Relaxed surfaces of BaZnGeS4 (I222)

Miller indices refer to the conventional cell with roughly a = 7.5 Å, b = 7.5 Å, c = 6.1 Å. A slab's termination, or an adsorbate's site, needn't be the most stable one. Unless it was free, the lattice is the bulk crystal's, which may come from another functional.

A (010) slab (4 Ba, 4 Ge, 16 S and 4 Zn atoms), relaxed in r2SCAN:
28
Lattice="6.0146 0 0 0 7.6724 0 0 0 30.0517" pbc="T T F"
S 4.581 1.255 7.92
S 1.434 6.418 7.92
Ge 0 0 9.052
Zn 3.007 0 9.13
Ba 3.007 3.836 9.253
S 1.382 1.231 10.331
S 4.633 6.442 10.331
S 4.409 2.64 11.861
S 1.605 5.033 11.861
Ba 0 0 13.012
Zn 0 3.836 13.109
Ge 3.007 3.836 13.113
S 1.599 2.624 14.336
S 4.416 5.049 14.336
S 4.606 1.212 15.716
S 1.409 6.46 15.716
Ge 0 0 16.938
Zn 3.007 0 16.943
Ba 3.007 3.836 17.039
S 1.402 1.196 18.191
S 4.613 6.476 18.191
S 4.389 2.606 19.721
S 1.626 5.067 19.721
Ba 0 0 20.798
Zn 0 3.836 20.922
Ge 3.007 3.836 21
S 1.574 2.582 22.132
S 4.441 5.091 22.132
